Relaxed structures from a DFT study of interstitial H in amorphous InGaZnO4 (cooled at 270 K/ps)

They can include metastable forms and reference structures, such as a clean host or a free molecule. Learned potentials proposed many of the starting structures, and made any amorphous part.

A periodic cell (Ga24HIn24O96Zn24, charge +1), relaxed in r2SCAN:
169
Lattice="12.9061 0 0 0 12.9061 0 0 0 12.9061" pbc="T T T"
O 6.879 5.53 0.03
O 4.208 4.096 0.21
Zn 2.907 2.739 0.266
O 2.634 7.07 0.314
Zn 5.691 2.937 0.406
Zn 6.388 7.382 0.448
O 4.415 1.394 0.672
Ga 10.72 10.485 0.726
O 6.146 11.995 0.767
O 11.38 12.174 0.819
O 10.079 4.31 0.862
O 7.499 2.799 1.09
O 12.173 6.147 1.056
Zn 10.475 2.404 1.282
In 1.273 5.905 1.304
O 8.976 10.452 1.319
In 8.049 4.794 1.527
O 11.653 9.105 1.463
O 1.615 10.152 1.643
Zn 0.813 2.176 1.655
In 3.261 8.531 1.683
O 1.79 3.959 1.85
O 5.079 7.476 1.873
O 9.605 0.906 2.173
Zn 7.808 1.388 2.409
Zn 10.992 5.361 2.367
O 8.243 7.398 2.378
O 2.278 1.145 2.474
Ga 4.272 1.129 2.541
O 12.057 1.842 2.546
Ga 8.348 9.214 2.513
In 1.888 12.037 2.533
Ga 11.195 0.035 2.574
Zn 6.135 11.809 2.727
O 1.578 7.551 2.847
O 6.672 9.943 2.931
In 0.133 9.117 2.998
O 4.088 12.079 3.001
O 4.347 2.922 3.14
O 12.647 11.706 3.088
O 6.097 0.836 3.2
O 6.591 5.103 3.183
Ga 5.14 6.276 3.247
Ga 2.872 3.998 3.404
O 9.242 4.994 3.352
O 12.244 4.869 3.765
O 3.77 9.069 3.816
O 3.522 5.703 3.853
O 11.7 7.674 3.92
O 9.494 9.781 3.932
Zn 5.993 3.412 4.001
Ga 7.883 6.469 3.983
O 7.833 2.496 4.097
Ga 5.623 8.998 4.098
O 6.166 7.297 4.485
In 12.574 3.025 4.625
O 1.799 3.164 4.598
O 10.567 12.5 4.574
Ga 9.049 3.7 4.737
O 1.95 12.283 4.66
O 7.573 12.179 4.75
Ga 12.372 6.269 4.921
In 2.486 7.708 4.893
Ga 10.324 8.418 4.867
Zn 1.986 1.317 4.979
O 0.869 9.332 5.037
Ga 9.185 11.298 4.976
In 3.888 11.525 5.075
In 12.709 12.195 5.105
Ga 6.872 1.11 5.185
O 9.033 7.2 5.204
O 10.568 2.952 5.498
O 12.893 1.246 5.649
O 5.538 10.104 5.611
O 5.766 2.671 5.814
O 1.109 6.368 5.757
Zn 10.123 1.075 5.859
O 8.19 4.803 5.938
O 5.418 12.887 5.984
O 11.051 9.314 6.334
O 11.284 6.258 6.414
Ga 6.739 11.395 6.361
O 8.203 1.353 6.54
Ga 12.875 9.662 6.611
O 8.493 10.623 6.59
Ga 9.434 5.995 6.712
Zn 4.456 1.571 6.798
O 0.24 3.743 6.793
O 2.574 1.091 6.872
O 3.116 10.864 6.885
Zn 6.558 4.029 6.994
O 3.302 7.905 6.961
O 0.055 11.484 7.031
Ga 1.269 5.203 7.197
O 5.813 5.754 7.28
Zn 11.325 3.52 7.5
O 10.224 12.835 7.475
In 4.597 9.582 7.587
Zn 2.016 12.162 7.622
O 2.954 4.819 7.783
O 8.861 7.377 7.81
In 9.601 9.401 7.93
In 1.06 2.063 7.965
Zn 7.045 6.943 8.029
O 9.973 4.719 8.139
Zn 11.884 7.078 8.062
O 6.029 11.028 8.062
Ga 8.757 0.765 8.202
O 0.352 8.887 8.233
In 4.239 6.418 8.391
O 4.54 2.391 8.54
Zn 2.147 8.449 8.477
O 11.982 1.985 8.552
O 0.371 5.927 8.646
O 5.574 8.148 8.747
In 11.872 12.671 8.702
O 7.095 3.657 8.901
O 1.12 0.056 9.136
O 7.313 0.253 9.204
Ga 3.461 3.689 9.2
Ga 8.896 3.738 9.224
O 10.917 8.127 9.287
O 10.919 10.822 9.316
O 9.42 1.999 9.409
O 3.315 9.793 9.526
O 1.854 2.983 9.706
O 8.485 9.443 9.749
H 2.895 10.641 9.716
Ga 6.141 11.797 9.703
In 6.077 1.862 9.751
O 2.799 7.204 9.888
O 7.536 6.62 10.018
Zn 9.408 7.151 10.05
O 4.546 4.9 10.158
In 12.375 9.486 10.195
Zn 11.136 2.172 10.448
O 4.976 0.127 10.524
In 0.981 6.32 10.539
In 6.669 8.522 10.588
Ga 9.641 10.51 10.666
O 11.842 0.316 10.836
In 6.716 4.933 10.905
O 8.882 4.219 11.038
O 6.089 10.567 11.03
O 11.82 3.918 11.069
Zn 3.695 8.602 11.131
In 0.972 0.122 11.303
Zn 0.752 3.405 11.295
O 0.769 10.806 11.264
O 0.195 7.966 11.438
O 6.518 2.819 11.496
O 5.12 7.364 11.64
O 8.919 11.846 11.642
O 10.265 6.537 11.701
O 1.674 5.006 11.927
O 10.793 9.685 11.905
Ga 10.449 4.74 11.959
In 3.781 5.761 12.035
Zn 8.324 2.509 12.126
Zn 10.413 0.057 12.222
O 10.095 1.928 12.313
O 1.212 1.953 12.548
O 7.5 8.697 12.535
In 4.549 12.469 12.478
O 3.512 9.688 12.714
Ga 1.88 10.497 12.681
In 7.442 10.747 12.742
O 2.443 12.294 12.714
In 11.511 7.728 12.789

A periodic cell (Ga24HIn24O96Zn24, charge +1), relaxed in HSE06:
169
Lattice="12.9061 0 0 0 12.9061 0 0 0 12.9061" pbc="T T T"
O 6.882 5.508 0.024
O 4.196 4.067 0.183
Zn 2.922 2.685 0.262
O 2.642 7.022 0.332
Zn 5.701 2.943 0.382
Zn 6.374 7.361 0.428
O 4.454 1.38 0.668
Ga 10.705 10.462 0.733
O 6.109 11.928 0.737
O 11.338 12.155 0.84
O 10.068 4.317 0.857
O 7.502 2.801 1.09
O 12.183 6.152 1.058
Zn 10.469 2.403 1.276
In 1.27 5.882 1.296
O 8.96 10.411 1.307
In 8.038 4.787 1.53
O 11.677 9.103 1.457
Zn 0.821 2.153 1.643
In 3.257 8.496 1.678
O 1.621 10.186 1.664
O 1.792 3.95 1.831
O 5.075 7.455 1.857
O 9.611 0.925 2.21
O 2.301 1.101 2.389
Zn 7.805 1.394 2.419
Zn 10.985 5.361 2.36
O 8.241 7.404 2.386
Ga 4.282 1.11 2.533
O 12.059 1.854 2.53
Ga 8.331 9.214 2.533
Ga 11.197 0.049 2.574
In 1.889 12.025 2.609
Zn 6.087 11.782 2.689
O 1.575 7.541 2.838
In 0.146 9.089 2.989
O 6.667 9.944 2.967
O 12.655 11.76 3.104
O 4.076 12.074 3.056
O 6.103 0.798 3.189
O 4.337 2.888 3.151
O 6.584 5.104 3.183
Ga 5.137 6.283 3.245
O 9.224 4.981 3.339
Ga 2.872 3.982 3.379
O 12.224 4.876 3.772
O 3.53 5.673 3.834
O 3.772 8.993 3.799
O 11.706 7.684 3.931
O 9.482 9.783 3.944
Zn 5.977 3.413 4.004
Ga 7.879 6.469 3.976
O 7.813 2.494 4.106
Ga 5.606 8.999 4.119
O 1.764 3.151 4.539
O 6.168 7.3 4.477
In 12.553 3.026 4.592
O 10.562 12.486 4.59
Ga 9.034 3.699 4.734
O 1.955 12.322 4.707
O 7.592 12.201 4.828
Ga 12.372 6.273 4.922
In 2.475 7.715 4.895
Ga 10.32 8.418 4.865
O 0.861 9.331 5.029
Ga 9.191 11.289 5.004
Zn 1.949 1.348 5.052
In 3.911 11.612 5.136
In 12.693 12.216 5.111
Ga 6.882 1.123 5.217
O 9.048 7.183 5.185
O 10.563 2.959 5.475
O 12.854 1.262 5.627
O 5.514 10.127 5.612
O 1.116 6.364 5.747
O 5.767 2.683 5.823
Zn 10.124 1.078 5.852
O 8.194 4.808 5.933
O 5.425 0.01 6.016
O 11.047 9.304 6.335
O 11.288 6.258 6.411
Ga 6.753 11.381 6.371
O 8.222 1.404 6.551
Ga 12.864 9.666 6.604
O 8.5 10.589 6.604
Ga 9.441 5.993 6.704
Zn 4.459 1.601 6.827
O 0.267 3.732 6.8
O 2.562 1.128 6.915
O 3.136 10.902 6.91
Zn 6.567 4.051 6.994
O 3.305 7.928 6.953
O 0.041 11.487 7.015
Ga 1.274 5.205 7.194
O 5.809 5.767 7.293
Zn 11.336 3.511 7.476
O 10.222 12.849 7.486
In 4.594 9.598 7.591
Zn 1.987 12.178 7.616
O 2.956 4.838 7.793
O 8.862 7.373 7.79
In 9.606 9.376 7.935
In 1.056 2.083 8.018
Zn 7.046 6.959 8.034
O 9.983 4.71 8.12
Zn 11.873 7.064 8.071
O 6.037 11.03 8.057
Ga 8.77 0.798 8.202
O 0.354 8.913 8.231
In 4.238 6.437 8.38
Zn 2.147 8.47 8.465
O 11.981 1.982 8.554
O 4.551 2.406 8.568
O 0.379 5.933 8.639
O 5.568 8.162 8.738
In 11.858 12.676 8.711
O 7.11 3.672 8.901
O 1.093 0.056 9.14
O 7.322 0.271 9.182
Ga 3.473 3.712 9.204
Ga 8.908 3.757 9.223
O 10.92 8.131 9.285
O 10.927 10.82 9.326
O 9.419 2.02 9.417
O 3.324 9.794 9.528
In 6.103 1.877 9.74
O 1.873 3.001 9.714
H 2.929 10.648 9.717
Ga 6.166 11.81 9.688
O 8.509 9.399 9.763
O 2.796 7.212 9.86
O 7.53 6.63 10.021
Zn 9.395 7.201 10.097
O 4.553 4.917 10.159
In 12.377 9.486 10.193
O 5.018 0.145 10.507
Zn 11.127 2.17 10.464
In 1 6.33 10.516
In 6.647 8.521 10.579
Ga 9.653 10.486 10.667
O 11.84 0.314 10.837
In 6.721 4.943 10.894
O 8.892 4.238 11.032
O 6.117 10.57 10.998
O 11.817 3.905 11.095
Zn 3.67 8.579 11.134
In 0.964 0.101 11.29
Zn 0.759 3.408 11.31
O 0.735 10.797 11.303
O 0.192 7.954 11.411
O 6.53 2.835 11.476
O 5.105 7.346 11.625
O 8.921 11.812 11.641
O 10.28 6.549 11.718
O 1.675 5.02 11.895
O 10.794 9.668 11.914
Ga 10.452 4.753 11.961
In 3.783 5.739 12.041
Zn 8.332 2.536 12.126
Zn 10.408 0.042 12.222
O 10.083 1.909 12.322
In 4.572 12.502 12.438
O 1.215 1.929 12.528
O 7.469 8.688 12.512
O 2.499 12.28 12.589
O 3.465 9.627 12.73
Ga 1.886 10.513 12.695
In 7.442 10.723 12.723
In 11.542 7.728 12.786

A periodic cell (Ga24HIn24O96Zn24, charge +1), relaxed in r2SCAN:
169
Lattice="12.9061 0 0 0 12.9061 0 0 0 12.9061" pbc="T T T"
Zn 2.81 3.103 0.159
O 2.552 7.243 0.188
Zn 5.558 3.092 0.346
Zn 6.208 7.239 0.342
O 4.226 1.625 0.574
Ga 10.672 10.395 0.736
O 6.281 12.171 0.675
O 10.048 4.227 0.839
O 11.3 12.082 0.882
O 12.141 6.052 0.989
O 7.351 2.785 1.105
In 1.27 5.971 1.187
O 8.891 10.353 1.243
Zn 10.454 2.321 1.306
O 11.615 9.02 1.442
In 8.008 4.737 1.509
O 1.556 10.066 1.61
Zn 0.804 2.215 1.654
In 3.221 8.56 1.676
O 1.816 4.038 1.802
O 5.018 7.46 1.777
O 9.514 0.836 2.179
O 4.004 12.225 2.16
Zn 10.996 5.259 2.329
O 8.237 7.527 2.323
Ga 4.173 1.276 2.433
Zn 7.697 1.329 2.4
O 12.025 1.751 2.429
In 1.909 12.044 2.434
Ga 11.157 0.007 2.633
Ga 8.235 9.324 2.607
Zn 5.938 11.864 2.614
O 2.199 1.251 2.678
O 1.516 7.496 2.818
In 0.119 9.111 2.985
O 6.56 10.064 2.966
O 4.318 3.069 3.065
O 12.705 11.704 3.1
O 6.569 5.227 3.182
O 5.926 0.824 3.26
O 9.191 5.011 3.29
Ga 5.121 6.433 3.281
Ga 2.835 4.131 3.407
O 12.206 4.845 3.766
O 3.737 8.925 3.755
Zn 5.962 3.497 3.948
O 3.534 5.799 3.917
Ga 7.874 6.571 3.875
O 11.669 7.692 3.903
O 7.743 2.515 4.038
O 9.435 9.822 3.977
Ga 5.506 9.177 4.196
O 6.193 7.477 4.445
O 1.767 3.361 4.644
Ga 9.05 3.661 4.632
O 2.1 12.208 4.554
O 10.617 12.47 4.597
Zn 2.003 1.425 4.731
In 12.555 3.09 4.834
Ga 10.284 8.416 4.849
Ga 12.359 6.278 4.864
In 2.453 7.679 4.89
O 7.575 12.249 4.856
O 0.85 9.303 5.043
O 10.533 2.755 5.142
Ga 9.184 11.353 5.051
In 12.857 12.165 5.12
Ga 6.868 1.159 5.219
O 9.044 7.125 5.161
O 0.155 1.221 5.678
O 5.343 10.282 5.673
O 5.801 2.775 5.764
O 1.071 6.341 5.77
Zn 10.111 1.075 5.908
In 3.647 12.087 5.874
O 8.385 4.624 6.058
O 5.498 0.11 6.215
O 11.321 6.174 6.395
O 11.059 9.177 6.362
Ga 6.698 11.415 6.418
O 2.765 1.146 6.585
O 8.175 1.436 6.593
Ga 12.889 9.644 6.632
O 8.448 10.584 6.609
Ga 9.515 5.931 6.692
Zn 4.483 1.931 6.801
O 0.212 3.638 6.889
Zn 6.716 3.981 7.003
O 3.26 7.874 6.965
O 12.787 11.433 7.034
Ga 1.29 5.091 7.119
O 5.825 5.668 7.109
O 2.902 10.841 7.252
O 10.168 12.819 7.495
In 4.527 9.538 7.607
O 2.98 4.718 7.668
O 8.861 7.321 7.746
In 1.146 1.798 7.831
Zn 7.051 6.86 7.829
Zn 11.986 7.142 7.935
In 9.598 9.341 7.913
O 5.954 10.989 8.119
Ga 8.682 0.732 8.221
In 4.243 6.349 8.223
O 0.401 8.774 8.226
Zn 11.781 3.899 8.374
O 10.036 4.862 8.443
O 0.171 5.638 8.597
O 5.619 8.048 8.601
O 12.129 1.905 8.691
O 4.427 2.286 8.674
Zn 2.223 8.426 8.675
In 11.869 12.611 8.679
O 7.085 3.534 8.901
Zn 2.334 11.4 8.992
Ga 3.413 3.699 9.203
Ga 8.886 3.659 9.232
O 10.914 8.033 9.235
O 7.263 0.169 9.27
O 10.938 10.751 9.292
O 1.199 12.873 9.278
O 9.437 1.939 9.389
O 1.782 2.986 9.584
O 3.305 9.816 9.589
O 8.443 9.524 9.669
In 5.967 1.71 9.842
Zn 9.554 6.71 9.775
O 2.716 6.904 9.791
Ga 6.08 11.693 9.786
O 7.574 6.461 9.899
O 4.58 4.932 10.031
In 12.348 9.403 10.18
In 0.831 6.22 10.441
In 6.806 8.36 10.364
Zn 11.066 2.011 10.505
Ga 9.651 10.493 10.62
O 4.936 12.847 10.722
In 6.671 4.828 10.836
O 11.745 0.169 10.874
O 11.732 3.884 10.886
O 6.087 10.312 11.022
O 8.824 4.102 11.062
Zn 0.691 3.372 11.175
Zn 4.192 9.253 11.189
O 0.774 10.725 11.209
In 0.844 0.162 11.411
O 0.117 7.86 11.39
O 6.453 2.768 11.499
O 5.139 7.571 11.551
O 8.887 11.809 11.588
In 3.647 6.04 11.729
O 10.197 6.456 11.655
Ga 10.392 4.654 11.938
O 1.585 4.997 11.898
O 10.709 9.607 11.9
Zn 8.242 2.445 12.188
O 10.03 1.863 12.325
Zn 10.334 12.896 12.32
O 1.146 2.052 12.542
O 7.546 8.583 12.481
H 8.412 8.216 12.703
Ga 1.822 10.483 12.68
In 7.416 10.789 12.686
O 6.971 5.531 12.845
In 11.464 7.642 12.759
O 3.62 10.038 12.839
In 4.35 12.472 12.796
O 4.2 4.384 12.87
O 2.136 12.34 12.901

A periodic cell (Ga24HIn24O96Zn24, charge +1), relaxed in HSE06:
169
Lattice="12.9061 0 0 0 12.9061 0 0 0 12.9061" pbc="T T T"
Zn 2.814 3.099 0.159
O 2.55 7.206 0.191
Zn 5.565 3.111 0.329
Zn 6.209 7.228 0.337
O 4.24 1.64 0.586
Ga 10.656 10.366 0.739
O 6.25 12.131 0.655
O 10.049 4.226 0.825
O 11.27 12.05 0.885
O 12.156 6.057 0.998
O 7.354 2.795 1.101
In 1.274 5.95 1.178
O 8.874 10.324 1.237
Zn 10.444 2.307 1.278
O 11.628 9.008 1.437
In 8.012 4.735 1.504
Zn 0.809 2.197 1.642
O 1.55 10.089 1.639
In 3.217 8.536 1.666
O 1.821 4.035 1.8
O 5.008 7.439 1.77
O 9.508 0.829 2.177
O 3.988 12.236 2.152
Zn 11.005 5.24 2.328
O 8.227 7.526 2.327
Ga 4.172 1.275 2.437
Zn 7.7 1.342 2.406
O 12.014 1.741 2.358
In 1.916 12.036 2.482
Ga 11.159 0.016 2.609
Ga 8.217 9.319 2.612
Zn 5.912 11.851 2.596
O 2.199 1.239 2.679
O 1.527 7.483 2.804
In 0.131 9.07 2.974
O 6.548 10.058 2.981
O 4.302 3.053 3.095
O 12.709 11.772 3.107
O 5.927 0.816 3.249
O 6.567 5.22 3.179
O 9.182 4.994 3.276
Ga 5.12 6.426 3.276
Ga 2.828 4.128 3.411
O 3.741 8.893 3.749
O 12.185 4.85 3.798
O 3.535 5.79 3.914
Ga 7.87 6.564 3.868
O 11.669 7.7 3.914
Zn 5.958 3.489 3.953
O 9.412 9.812 3.986
O 7.74 2.509 4.051
Ga 5.502 9.161 4.205
O 6.194 7.464 4.435
O 1.742 3.368 4.634
Ga 9.049 3.658 4.63
O 2.091 12.22 4.582
O 10.599 12.462 4.601
Zn 1.98 1.438 4.734
In 12.548 3.128 4.899
Ga 12.358 6.292 4.875
In 2.456 7.676 4.89
Ga 10.275 8.414 4.85
O 7.565 12.241 4.873
O 0.844 9.281 5.032
O 10.531 2.751 5.13
O 9.053 7.105 5.145
Ga 9.173 11.345 5.054
In 12.823 12.203 5.12
Ga 6.863 1.152 5.223
O 0.146 1.244 5.68
O 5.359 10.248 5.689
O 5.809 2.77 5.773
O 1.077 6.343 5.769
Zn 10.095 1.069 5.901
In 3.619 12.118 5.906
O 8.405 4.618 6.064
O 5.475 0.101 6.197
O 11.327 6.19 6.404
O 11.052 9.175 6.361
Ga 6.691 11.404 6.412
O 2.754 1.168 6.599
O 8.171 1.412 6.592
Ga 12.88 9.65 6.615
O 8.452 10.586 6.618
Ga 9.525 5.933 6.693
Zn 4.488 1.929 6.811
O 0.224 3.655 6.923
Zn 6.718 3.997 6.999
O 3.274 7.884 6.963
O 12.772 11.437 7.008
Ga 1.292 5.115 7.139
O 5.828 5.681 7.128
O 2.92 10.844 7.258
O 10.177 12.833 7.515
In 4.539 9.549 7.609
O 2.981 4.75 7.683
O 8.866 7.324 7.731
In 1.151 1.806 7.849
Zn 7.054 6.879 7.841
Zn 11.988 7.156 7.947
In 9.597 9.337 7.91
O 5.947 11.015 8.118
Ga 8.688 0.737 8.225
In 4.25 6.368 8.226
O 0.399 8.799 8.221
Zn 11.797 3.905 8.425
O 10.046 4.87 8.448
O 0.187 5.667 8.615
O 5.62 8.064 8.605
O 12.148 1.893 8.694
O 4.451 2.308 8.678
Zn 2.227 8.44 8.652
In 11.873 12.609 8.682
O 7.096 3.551 8.901
Zn 2.349 11.404 8.995
Ga 3.427 3.715 9.196
Ga 8.891 3.673 9.228
O 10.91 8.053 9.235
O 7.269 0.186 9.279
O 10.947 10.755 9.307
O 1.197 12.862 9.281
O 9.442 1.96 9.368
O 1.804 2.987 9.571
O 3.307 9.82 9.588
O 8.45 9.505 9.665
In 5.979 1.721 9.839
Zn 9.558 6.725 9.784
O 2.735 6.926 9.788
Ga 6.087 11.707 9.786
O 7.576 6.479 9.909
O 4.587 4.945 10.031
In 12.348 9.409 10.184
In 0.869 6.251 10.441
In 6.798 8.369 10.365
Zn 11.051 1.995 10.508
Ga 9.656 10.464 10.62
O 4.953 12.867 10.721
In 6.68 4.84 10.824
O 11.759 0.168 10.874
O 11.729 3.861 10.88
O 6.09 10.319 11.009
O 8.826 4.111 11.056
Zn 0.701 3.369 11.163
Zn 4.181 9.242 11.192
O 0.748 10.715 11.249
In 0.849 0.148 11.402
O 0.107 7.861 11.375
O 6.452 2.786 11.481
O 5.142 7.562 11.544
O 8.889 11.774 11.589
In 3.657 6.036 11.73
O 10.222 6.449 11.657
Ga 10.396 4.65 11.927
O 1.585 4.998 11.87
O 10.698 9.579 11.907
Zn 8.236 2.463 12.184
O 10.008 1.839 12.31
Zn 10.337 12.875 12.311
O 1.16 2.039 12.521
O 7.535 8.585 12.474
H 8.405 8.234 12.684
Ga 1.823 10.488 12.7
In 7.412 10.78 12.677
O 6.971 5.514 12.844
In 11.482 7.632 12.757
O 2.188 12.334 12.837
In 4.354 12.522 12.783
O 4.194 4.386 12.857
O 3.583 9.958 12.858

A periodic cell (Ga24HIn24O96Zn24, charge +1), relaxed in r2SCAN:
169
Lattice="12.9061 0 0 0 12.9061 0 0 0 12.9061" pbc="T T T"
O 4.185 4.255 0.055
Zn 2.84 2.951 0.227
O 2.586 7.165 0.262
Zn 5.598 3.024 0.389
Zn 6.395 7.382 0.425
O 4.307 1.491 0.692
Ga 10.678 10.428 0.719
O 6.121 12.02 0.733
O 11.36 12.104 0.828
O 10.076 4.254 0.86
O 12.144 6.115 1.042
O 7.409 2.798 1.09
In 1.265 5.926 1.229
Zn 10.482 2.347 1.293
O 8.934 10.466 1.307
O 11.597 9.039 1.449
In 8.029 4.766 1.501
O 1.568 10.124 1.644
Zn 0.813 2.164 1.668
In 3.247 8.541 1.694
O 1.79 3.981 1.846
O 5.06 7.46 1.838
O 9.54 0.838 2.123
O 8.221 7.428 2.313
Zn 7.767 1.385 2.401
O 12.032 1.737 2.432
Zn 11.004 5.297 2.37
Ga 8.313 9.237 2.498
In 1.845 12.025 2.543
O 2.227 1.157 2.606
Ga 4.206 1.179 2.559
Ga 11.158 12.902 2.565
Zn 6.088 11.829 2.707
O 1.558 7.529 2.839
O 6.623 9.95 2.873
In 0.104 9.1 2.981
O 4.042 12.082 2.986
O 4.296 2.981 3.144
O 12.62 11.653 3.113
O 6.027 0.857 3.185
O 6.571 5.117 3.179
Ga 5.12 6.29 3.237
O 9.196 5.006 3.318
Ga 2.813 4.041 3.444
O 12.235 4.86 3.801
O 3.754 9.065 3.81
O 3.507 5.738 3.891
Ga 7.874 6.51 3.897
O 11.677 7.68 3.927
O 9.435 9.755 3.947
Zn 5.945 3.43 4.011
O 7.753 2.507 4.082
Ga 5.606 9.018 4.076
O 6.172 7.323 4.451
O 10.544 12.478 4.561
O 1.763 3.209 4.665
Ga 9.026 3.682 4.676
O 1.909 12.246 4.677
O 7.515 12.156 4.68
Zn 1.959 1.314 4.933
In 12.54 3.097 4.865
Ga 12.362 6.284 4.918
In 2.478 7.692 4.89
Ga 10.29 8.404 4.875
Ga 9.14 11.311 4.94
O 0.875 9.285 5.028
In 3.851 11.512 5.075
In 12.67 12.205 5.124
Ga 6.823 1.095 5.154
O 10.512 2.789 5.176
O 9.04 7.118 5.168
O 5.528 10.101 5.597
O 0.015 1.235 5.744
O 5.74 2.651 5.819
O 1.085 6.378 5.8
Zn 10.09 1.08 5.87
O 5.386 12.87 5.966
O 8.34 4.637 6.099
O 11.063 9.273 6.34
O 11.3 6.24 6.435
Ga 6.716 11.408 6.352
O 8.144 1.227 6.533
Ga 0 9.641 6.601
O 8.485 10.667 6.579
Ga 9.476 5.965 6.72
O 2.572 1.06 6.846
Zn 4.441 1.555 6.807
O 0.191 3.751 6.904
O 3.102 10.825 6.896
Zn 6.588 3.968 7.002
O 3.299 7.885 6.968
O 0.051 11.451 7.04
Ga 1.296 5.18 7.191
O 5.821 5.7 7.19
O 10.261 12.871 7.487
In 4.606 9.541 7.56
Zn 2.001 12.14 7.609
O 2.975 4.776 7.726
O 8.851 7.391 7.746
In 1.054 2.013 7.943
Zn 7.047 6.9 7.92
In 9.597 9.412 7.919
Zn 11.964 7.185 7.991
O 5.981 11.031 8.045
Ga 8.73 0.71 8.203
O 0.388 8.81 8.218
In 4.264 6.384 8.335
Zn 11.758 4.024 8.444
O 10.005 4.936 8.472
O 4.515 2.321 8.58
Zn 2.197 8.402 8.579
O 0.178 5.71 8.669
O 5.617 8.102 8.701
In 11.874 12.685 8.736
O 12.053 2.066 8.752
O 7.09 3.572 8.896
O 1.109 0.033 9.15
Ga 3.475 3.681 9.184
Ga 8.881 3.692 9.239
O 7.317 0.168 9.252
O 10.894 8.117 9.251
O 10.928 10.817 9.315
O 9.406 1.961 9.382
O 8.4 9.627 9.641
O 3.338 9.757 9.57
O 1.846 3.023 9.671
H 2.85 10.58 9.709
Ga 6.133 11.698 9.725
In 6.06 1.77 9.771
Zn 9.565 6.751 9.789
O 2.741 6.989 9.815
O 7.595 6.481 9.918
O 4.584 4.912 10.095
In 12.351 9.474 10.205
Zn 11.058 2.056 10.531
In 0.891 6.292 10.516
In 6.88 8.383 10.508
O 4.989 0.025 10.591
Ga 9.622 10.519 10.648
O 11.797 0.216 10.893
O 11.769 3.907 10.937
In 6.687 4.869 10.893
O 5.98 10.371 10.984
O 8.835 4.12 11.079
Zn 0.719 3.392 11.248
Zn 4.249 9.135 11.226
O 0.82 10.764 11.24
In 0.929 0.116 11.338
O 0.124 7.931 11.421
O 6.455 2.768 11.502
O 10.277 6.446 11.609
O 5.162 7.473 11.594
O 8.85 11.818 11.645
O 1.594 5.017 11.948
In 3.706 5.955 11.853
O 10.751 9.661 11.884
Ga 10.415 4.666 11.954
Zn 8.256 2.455 12.17
Zn 10.335 0 12.296
O 10.046 1.881 12.318
O 1.192 1.993 12.539
O 7.562 8.672 12.498
In 4.448 12.539 12.567
Ga 1.871 10.493 12.706
In 7.374 10.709 12.729
In 11.429 7.673 12.761
O 2.332 12.327 12.815
O 6.907 5.543 12.898
O 3.6 9.891 12.855
